Relaxed structures from a DFT study of an adlayer of chd on Ru/Si-terminated CsCl-type RuSi(110)

They can include metastable forms and reference structures, such as a clean host or a free molecule. Learned potentials proposed many of the starting structures, and made any amorphous part.

A slab (C42H56Ru56Si56), relaxed in rev-vdW-DF2 with the first 56 atoms held:
210
Lattice="14.3579 0 0 -4.786 11.8446 0 0 0 25" pbc="T T F"
Si 3.59 0 6
Si 10.768 0 6
Ru 1.196 0.846 6
Ru 8.375 0.846 6
Si 5.982 1.692 6
Si 13.161 1.692 6
Ru 3.59 2.538 6
Ru 10.768 2.538 6
Si 1.196 3.384 6
Si 8.375 3.384 6
Ru -1.196 4.23 6
Ru 5.982 4.23 6
Si 3.59 5.076 6
Si 10.768 5.076 6
Ru 1.196 5.922 6
Ru 8.375 5.922 6
Si -1.196 6.768 6
Si 5.982 6.768 6
Ru 3.59 7.614 6
Ru 10.768 7.614 6
Si 1.197 8.46 6
Si 8.375 8.46 6
Ru -1.196 9.306 6
Ru 5.982 9.306 6
Si -3.59 10.152 6
Si 3.59 10.152 6
Ru 1.197 10.999 6
Ru 8.375 10.999 6
Si 0 0 8.072
Si 7.179 0 8.072
Ru 4.786 0.846 8.072
Ru 11.965 0.846 8.072
Si 2.393 1.692 8.072
Si 9.572 1.692 8.072
Ru 0 2.538 8.072
Ru 7.179 2.538 8.072
Si 4.786 3.384 8.072
Si 11.965 3.384 8.072
Ru 2.393 4.23 8.072
Ru 9.572 4.23 8.072
Si 0 5.076 8.072
Si 7.179 5.076 8.072
Ru -2.393 5.922 8.072
Ru 4.786 5.922 8.072
Si 2.393 6.768 8.072
Si 9.572 6.768 8.072
Ru 0 7.614 8.072
Ru 7.179 7.614 8.072
Si -2.393 8.46 8.072
Si 4.786 8.46 8.072
Ru 2.393 9.306 8.072
Ru 9.572 9.306 8.072
Si 0 10.152 8.072
Si 7.179 10.152 8.072
Ru -2.393 10.999 8.072
Ru 4.786 10.999 8.072
Ru 8.379 0.858 10.071
Ru 10.834 2.475 10.136
Ru 3.538 2.577 10.14
Si 8.359 3.374 10.145
Ru 5.977 4.223 10.08
Ru -1.237 4.29 10.142
Ru 1.223 5.869 10.136
Ru 8.348 5.974 10.123
Ru 3.596 7.62 10.085
Ru 10.803 7.561 10.143
Ru 6.036 9.248 10.138
Ru -1.252 9.375 10.129
Ru 1.198 10.989 10.07
Si 3.603 0.021 10.177
Ru 1.232 0.777 10.166
Si 5.986 1.679 10.161
Si 13.184 1.696 10.184
Si 1.201 3.389 10.235
Si 3.587 5.082 10.199
Si 10.767 5.079 10.201
Si -1.186 6.77 10.193
Si 5.978 6.761 10.158
Si 1.208 8.459 10.153
Si 8.384 8.461 10.196
Si -3.603 10.163 10.197
Si 3.573 10.151 10.155
Ru 8.328 11.079 10.162
Si 5.963 11.834 10.183
Ru 4.808 0.839 12.098
Ru -0.036 2.534 12.126
Ru 7.162 2.527 12.11
Ru 9.551 4.195 12.072
Ru 4.82 5.942 12.096
Ru 0.01 7.649 12.08
Ru 2.39 9.308 12.12
Ru 9.582 9.311 12.107
Ru 4.742 10.969 12.075
Si 2.376 1.693 12.234
Si 9.506 1.704 12.165
Si 4.806 3.367 12.194
Si 11.962 3.386 12.199
Si 7.189 5.015 12.209
Si -0.01 5.079 12.215
Si 9.551 6.748 12.21
Si 2.401 6.817 12.231
Si -2.376 8.476 12.152
Si 4.747 8.469 12.249
Si 7.172 10.135 12.189
Si 0.064 10.159 12.176
Si 14.343 0.004 12.32
Ru 2.457 4.281 12.341
Ru 11.967 5.914 12.4
Ru 7.184 7.567 12.352
Ru -2.385 11.019 12.442
Si 2.388 11.838 12.352
Ru 11.877 0.787 12.458
H 9.755 0.747 14.435
H -0.619 10.044 14.433
C 10.813 0.475 14.508
H 11.384 2.528 14.506
H 4.998 4.628 14.495
H 11.109 7.447 14.539
C -1.351 10.85 14.534
C 11.755 1.51 14.638
C 2.961 3.894 14.589
H 1.039 4.869 14.648
C 2.121 5.018 14.604
H 8.61 5.376 14.589
H 5.797 6.465 14.576
C 6.87 6.682 14.56
C -2.395 6.764 14.58
C 7.229 8.04 14.577
H 6.412 8.757 14.619
H -2.955 9.44 14.636
C -2.716 10.505 14.645
H 2.502 2.919 14.722
H 10.645 5.076 14.688
C 11.691 5.393 14.683
H -0.92 4.103 14.828
H -0.8 8.274 14.88
H 7.16 10.554 14.925
H 1.32 1.476 14.997
H 2.082 7.198 15.047
H 8.918 9.409 15.009
C 3.964 0.174 15.245
C 4.347 4.066 15.187
C 2.601 6.256 15.243
C -1.165 7.294 15.185
C 8.48 8.434 15.241
H 5.05 0.295 15.269
H 7.026 2.067 15.284
H 4.834 3.093 15.337
C 7.782 5.688 15.252
H 5.422 10.401 15.278
C 6.287 11.078 15.331
H 9.721 11.29 15.29
H 9.361 2.932 15.353
C -1.705 4.53 15.48
H 7.234 4.764 15.488
H -0.684 2.027 15.605
H 1.703 10.163 15.605
C -3.585 11.277 15.606
C 12.804 1.373 15.656
C 1.67 0.863 15.856
H 12.106 3.678 15.896
C 3.157 0.979 15.96
C 3.558 6.184 16.189
C -0.554 6.637 16.186
C 9.007 7.649 16.198
C 7.541 2.1 16.252
C 8.873 2.692 16.302
C 4.262 4.886 16.477
C 8.394 6.313 16.515
H 3.975 9.631 16.515
H 3.581 1.776 16.576
C -1.044 5.295 16.634
H -3.558 10.71 16.562
C 12.605 0.568 16.717
H 1.178 1.283 16.748
H 0.301 7.088 16.693
C 1.794 9.87 16.657
H 3.808 7.071 16.778
H 9.883 7.979 16.766
C 6.646 11.473 16.767
H 5.274 5.066 16.875
H 9.145 5.624 16.93
H -0.215 4.695 17.046
H -0.3 9.772 17.013
C 3.131 9.674 17.206
H 10.571 0.101 17.281
H 6.031 1.04 17.317
H 3.721 4.329 17.271
H 7.623 6.435 17.304
H 6.902 10.568 17.344
C 6.995 1.553 17.357
C 0.707 9.659 17.423
H 13.317 0.569 17.548
C 9.462 2.973 17.48
H 10.448 3.444 17.517
H -1.763 5.426 17.469
C 3.324 9.582 18.537
C 7.776 1.526 18.644
H 8.37 0.588 18.66
C 8.716 2.731 18.765
H 0.891 8.06 18.826
C 0.866 9.171 18.839
H 4.332 9.484 18.949
H 8.122 3.641 19
H 7.103 1.478 19.514
H -0.007 9.446 19.451
C 2.154 9.702 19.477
H 9.409 2.592 19.608
H 2.021 10.772 19.739
H 2.354 9.179 20.424
